Relaxed point defects in Ca3As2Ga2S2 (R-3m)

Each is one defect in a periodic cell, named by the atoms that it adds and removes. Nearby atoms may have rearranged, and its site needn't be the most stable one. Unless it was free, the lattice is the bulk crystal's, which may come from another functional.

One S vacancy (As28Ca42Ga28S27), relaxed in r2SCAN:
125
Lattice="-2.0019 10.4022 0 10.0095 -3.4674 0 -4.0038 2.3116 -29.8074" pbc="T T T"
Ca 0 2.312 -29.804
Ca 4.004 2.311 -29.804
Ca -2.002 5.779 -29.804
Ca 0 9.246 -29.804
As 4.004 -0.001 -27.887
As -2.002 3.467 -27.886
As 2.003 3.468 -27.887
As -4.004 6.935 -27.886
As 0 6.935 -27.886
As 4.004 6.935 -27.886
As -2.003 10.403 -27.887
Ga 2.002 1.156 -26.87
Ga -4.005 4.623 -26.868
Ga 0 4.622 -26.868
Ga 4.004 4.623 -26.867
Ga -2.001 8.091 -26.868
Ga 2.002 8.09 -26.867
Ga -4.004 11.558 -26.867
Ga 2.002 1.156 -24.436
Ga 6.005 1.156 -24.434
Ga 0 4.622 -24.434
Ga 4.006 4.624 -24.432
Ga -2.001 8.091 -24.434
Ga 2.001 8.088 -24.432
Ga -4.006 11.56 -24.432
As 6.002 -1.154 -23.415
As 0.001 2.31 -23.418
As 4.002 2.311 -23.418
As -2.002 5.779 -23.421
As 2.002 5.775 -23.415
As -4 9.248 -23.415
As 0 9.248 -23.418
Ca 3.996 0.005 -21.494
Ca -2.001 3.467 -21.497
Ca 2.002 3.458 -21.494
Ca 6.004 3.467 -21.497
Ca 0 6.936 -21.497
Ca 4.004 6.935 -21.496
Ca -1.994 10.407 -21.494
S 6 1.156 -19.856
S 0.002 4.619 -19.856
S 4.001 4.619 -19.856
S -1.999 8.095 -19.856
S 1.999 8.095 -19.856
S -3.999 11.558 -19.856
Ca 6.005 -1.155 -18.208
Ca 0.004 2.309 -18.21
Ca 3.999 2.309 -18.21
Ca -2.002 5.779 -18.209
Ca 2.002 5.778 -18.208
Ca 6.007 5.78 -18.208
Ca 0 9.251 -18.21
S 4.002 0.002 -16.562
S -1.996 3.465 -16.563
S 2.002 3.465 -16.562
S 6.001 3.464 -16.563
S 0 6.941 -16.563
S 4.004 6.935 -16.558
S -1.999 10.403 -16.562
Ca -2.001 1.156 -14.908
Ca 2.002 1.156 -14.909
Ca 6.006 1.155 -14.909
Ca 0 4.624 -14.909
Ca 4.003 4.623 -14.908
Ca -2.003 8.091 -14.909
Ca 2.002 8.091 -14.908
S 6.006 -1.156 -13.258
S 0 2.312 -13.258
S 4.004 2.311 -13.258
S -2.002 5.779 -13.259
S 2.002 5.779 -13.258
S 6.006 5.779 -13.258
S -0.001 9.246 -13.258
Ca 4.004 0 -11.607
Ca -2.002 3.467 -11.607
Ca 2.002 3.467 -11.607
Ca 6.006 3.467 -11.607
Ca 0 6.935 -11.607
Ca 4.004 6.935 -11.607
Ca -2.002 10.402 -11.607
S 8.007 -2.312 -9.956
S 2.002 1.156 -9.955
S 6.006 1.156 -9.955
S 0 4.623 -9.955
S 4.004 4.623 -9.956
S -2.002 8.091 -9.955
S 2.002 8.09 -9.956
Ca 6.006 -1.156 -8.311
Ca 0 2.312 -8.311
Ca 4.004 2.312 -8.311
Ca -2.002 5.779 -8.311
Ca 2.002 5.779 -8.311
Ca 6.006 5.779 -8.311
Ca 0 9.246 -8.311
As 4.004 0 -6.385
As 8.008 0 -6.385
As 2.002 3.467 -6.385
As 6.006 3.467 -6.385
As 0 6.935 -6.385
As 4.004 6.935 -6.385
As -2.002 10.402 -6.385
Ga 8.008 -2.312 -5.368
Ga 2.002 1.156 -5.369
Ga 6.006 1.156 -5.368
Ga 0 4.623 -5.368
Ga 4.004 4.623 -5.368
Ga -2.002 8.091 -5.368
Ga 2.002 8.091 -5.368
Ga 8.008 -2.312 -2.934
Ga 2.002 1.156 -2.934
Ga 6.006 1.156 -2.934
Ga 0 4.623 -2.934
Ga 4.004 4.623 -2.934
Ga 8.008 4.623 -2.934
Ga 2.002 8.09 -2.934
As 6.006 -1.156 -1.915
As 0 2.312 -1.915
As 4.004 2.312 -1.915
As 8.008 2.311 -1.915
As 2.002 5.779 -1.915
As 6.006 5.779 -1.915
As 0 9.246 -1.915
Ca 0 0 0.003
Ca 6.006 3.468 0.003
Ca 0 6.935 0.003
